Relaxed surfaces of AlZn (P63/mmc)

Miller indices refer to the conventional cell with roughly a = 2.7 Å, c = 9.4 Å. A slab's termination, or an adsorbate's site, needn't be the most stable one. Unless it was free, the lattice is the bulk crystal's, which may come from another functional.

A (0001) slab (4 Al and 4 Zn atoms), relaxed in r2SCAN+rVV10 with the first 4 atoms held:
8
Lattice="2.8132 0 0 -1.4066 2.4363 0 0 0 29.3344" pbc="T T F"
Al 0 0 11.368
Zn 1.407 0.812 13.568
Al 0 0 15.767
Zn 0 1.624 17.966
Al 0 0 6.887
Zn 0 1.624 9.155
Al 0 0 20.193
Zn 1.407 0.812 22.429

A (10-19) slab (48 Al and 48 Zn atoms), relaxed in r2SCAN+rVV10:
96
Lattice="2.8132 0 0 0 47.2503 0 0 0 24.9768" pbc="T T F"
Zn 0 0.712 6.933
Al 1.407 5.445 7.238
Al 1.407 41.828 7.165
Zn 0 35.457 7.455
Al 0 29.065 7.701
Zn 1.407 45.882 7.672
Zn 0 9.842 7.884
Al 0 3.177 8.006
Al 0 39.611 8.039
Al 1.407 16.203 8.077
Zn 0 22.213 8.186
Zn 1.407 33.417 8.258
Zn 0 43.731 8.445
Zn 1.407 7.769 8.555
Al 1.407 26.873 8.697
Al 0 13.95 8.822
Al 1.407 37.338 8.793
Zn 1.407 20.13 8.867
Zn 0 31.331 9.088
Al 1.407 1.024 9.207
Al 0 24.608 9.316
Al 1.407 11.622 9.352
Zn 0 17.97 9.529
Zn 0 5.625 9.603
Zn 1.407 41.267 9.756
Al 0 45.947 10.022
Zn 1.407 29.18 10.139
Al 0 35.208 10.078
Zn 1.407 3.386 10.434
Al 0 9.412 10.504
Al 1.407 22.44 10.515
Zn 1.407 15.503 10.67
Zn 0 39.025 10.651
Al 1.407 32.935 10.915
Al 1.407 43.69 10.912
Zn 0 26.938 11.06
Al 1.407 7.191 11.343
Al 0 20.134 11.251
Zn 0 13.229 11.383
Zn 0 1.061 11.479
Zn 1.407 36.897 11.66
Zn 1.407 24.723 11.802
Al 0 30.736 11.848
Al 1.407 17.837 11.978
Al 0 41.481 12.012
Zn 1.407 11.058 12.116
Al 0 4.93 12.188
Zn 1.407 46.068 12.326
Zn 0 34.634 12.651
Al 1.407 28.522 12.789
Zn 0 22.393 12.861
Al 0 15.614 12.999
Al 1.407 39.221 12.965
Al 1.407 2.716 13.129
Zn 0 8.728 13.175
Zn 0 43.805 13.317
Zn 1.407 32.391 13.498
Zn 1.407 20.223 13.593
Al 0 26.26 13.633
Al 1.407 13.317 13.726
Zn 1.407 6.513 13.917
Al 0 0.517 14.062
Al 0 37.011 14.064
Zn 0 17.949 14.307
Zn 1.407 41.677 14.326
Al 0 11.011 14.462
Al 1.407 24.04 14.473
Zn 0 30.066 14.542
Zn 0 4.271 14.838
Al 1.407 45.494 14.899
Al 1.407 34.755 14.955
Zn 0 39.435 15.221
Zn 1.407 15.481 15.448
Zn 1.407 27.826 15.374
Al 0 21.83 15.624
Al 1.407 8.843 15.661
Al 0 32.428 15.77
Zn 1.407 2.121 15.889
Zn 0 13.322 16.109
Al 1.407 19.501 16.155
Al 0 43.364 16.184
Al 0 6.579 16.28
Zn 0 25.683 16.422
Zn 1.407 36.971 16.532
Zn 0 0.034 16.719
Zn 1.407 11.238 16.79
Al 0 17.249 16.9
Al 1.407 41.09 16.938
Al 1.407 30.275 16.971
Zn 1.407 23.61 17.092
Al 1.407 4.387 17.276
Zn 0 34.82 17.305
Zn 1.407 45.244 17.522
Al 0 28.006 17.739
Al 0 38.873 17.812
Zn 1.407 32.74 18.043

A (10-19) slab (48 Al and 48 Zn atoms), relaxed in r2SCAN+rVV10:
96
Lattice="2.8132 0 0 0 47.2503 0 0 0 24.8257" pbc="T T F"
Al 0 1.397 7.042
Zn 0 18.788 7.245
Al 0 12.296 7.34
Zn 1.407 42.304 7.345
Al 1.407 35.881 7.483
Zn 0 5.337 7.739
Zn 1.407 28.895 7.905
Zn 1.407 16.708 7.974
Al 0 22.904 8.01
Al 1.407 46.445 7.951
Zn 0 40.264 8.11
Al 1.407 10.067 8.278
Zn 1.407 3.185 8.499
Al 0 33.671 8.464
Zn 0 26.81 8.642
Zn 0 14.599 8.655
Al 1.407 20.594 8.704
Al 0 44.162 8.697
Zn 1.407 38.176 8.836
Al 0 7.761 8.907
Al 1.407 31.352 9.018
Zn 1.407 24.678 9.436
Zn 0 0.875 9.658
Zn 1.407 12.424 9.734
Al 0 18.401 9.842
Zn 0 36.037 9.897
Al 1.407 5.53 10.021
Al 1.407 42.014 9.96
Al 0 29.176 10.184
Zn 0 10.118 10.616
Al 1.407 16.129 10.628
Zn 0 22.236 10.579
Zn 1.407 45.846 10.553
Zn 1.407 33.745 10.787
Al 0 39.743 10.776
Al 0 3.26 10.93
Al 1.407 26.891 11.012
Zn 1.407 7.883 11.345
Al 0 13.946 11.473
Zn 1.407 20.071 11.471
Zn 0 31.521 11.484
Zn 0 43.704 11.525
Al 1.407 37.565 11.637
Al 1.407 1.003 11.94
Al 0 24.612 11.888
Zn 0 5.637 12.311
Al 1.407 11.699 12.326
Zn 0 17.757 12.363
Zn 1.407 29.261 12.463
Al 0 35.319 12.5
Zn 1.407 41.381 12.515
Al 1.407 22.406 12.938
Al 0 46.015 12.886
Al 0 9.453 13.189
Zn 1.407 3.314 13.301
Zn 1.407 15.497 13.342
Zn 0 26.947 13.354
Al 1.407 33.072 13.353
Zn 0 39.135 13.481
Al 0 20.127 13.813
Al 1.407 43.758 13.896
Al 1.407 7.275 14.05
Zn 0 13.273 14.039
Zn 1.407 24.782 14.247
Al 0 30.889 14.197
Zn 1.407 36.9 14.209
Zn 0 1.172 14.273
Al 1.407 17.842 14.642
Al 0 41.488 14.805
Al 0 5.004 14.865
Zn 1.407 10.981 14.929
Al 1.407 28.617 14.984
Zn 0 34.594 15.091
Zn 1.407 46.143 15.167
Zn 0 22.34 15.389
Al 0 15.666 15.808
Al 1.407 39.257 15.919
Zn 0 8.842 15.99
Al 1.407 2.856 16.129
Al 0 26.424 16.122
Zn 1.407 20.208 16.184
Zn 1.407 32.419 16.17
Zn 0 43.833 16.326
Al 1.407 13.347 16.362
Al 0 36.951 16.548
Zn 1.407 6.754 16.716
Al 1.407 24.114 16.815
Al 0 0.573 16.874
Zn 0 18.123 16.921
Zn 0 30.31 16.852
Zn 1.407 41.681 17.087
Al 0 11.137 17.343
Zn 0 4.714 17.481
Al 1.407 34.722 17.486
Zn 1.407 28.23 17.581
Al 1.407 45.621 17.783

A (10-15) slab (32 Al and 32 Zn atoms), relaxed in r2SCAN+rVV10 with the first 22 atoms held:
64
Lattice="2.8132 0 0 0 30.0511 0 0 0 25.3506" pbc="T T F"
Zn 1.407 0.571 11.13
Zn 0 15.596 11.13
Al 0 11.675 11.249
Al 1.407 26.701 11.249
Zn 0 7.754 11.368
Zn 1.407 22.78 11.368
Al 1.407 3.175 11.962
Al 0 18.201 11.962
Zn 1.407 13.621 12.556
Zn 0 28.647 12.556
Al 1.407 9.7 12.675
Al 0 24.726 12.675
Zn 1.407 5.779 12.794
Zn 0 20.805 12.794
Al 0 1.2 13.388
Al 1.407 16.226 13.388
Zn 0 11.646 13.983
Zn 1.407 26.672 13.983
Al 0 7.725 14.102
Al 1.407 22.751 14.102
Zn 0 3.804 14.22
Zn 1.407 18.83 14.22
Al 0 2.653 7.149
Zn 1.407 13.557 7.288
Zn 0 28.498 7.29
Al 0 9.105 7.687
Al 1.407 24.087 7.706
Al 1.407 0.518 8.297
Zn 1.407 4.562 8.325
Zn 0 11.644 8.436
Al 0 15.574 8.422
Zn 0 19.506 8.371
Zn 1.407 26.617 8.459
Al 1.407 7.129 9.025
Al 0 22.093 9.023
Zn 1.407 17.578 9.55
Zn 0 2.502 9.789
Al 1.407 13.622 9.927
Al 0 28.658 9.904
Zn 1.407 9.744 9.985
Zn 0 24.754 9.993
Al 0 5.189 10.557
Al 1.407 20.196 10.573
Al 0 14.23 14.778
Al 1.407 29.237 14.793
Al 1.407 5.768 15.447
Zn 1.407 9.672 15.358
Al 0 20.804 15.424
Zn 0 24.682 15.365
Zn 1.407 1.873 15.562
Zn 0 16.848 15.8
Al 1.407 12.333 16.328
Al 0 27.297 16.326
Zn 0 7.809 16.891
Al 1.407 18.852 16.929
Zn 1.407 22.782 16.915
Zn 1.407 14.92 16.979
Zn 0 29.864 17.026
Al 0 3.857 17.054
Al 0 10.339 17.645
Al 1.407 25.321 17.664
Zn 1.407 5.928 18.061
Zn 0 20.869 18.063
Al 1.407 1.722 18.201
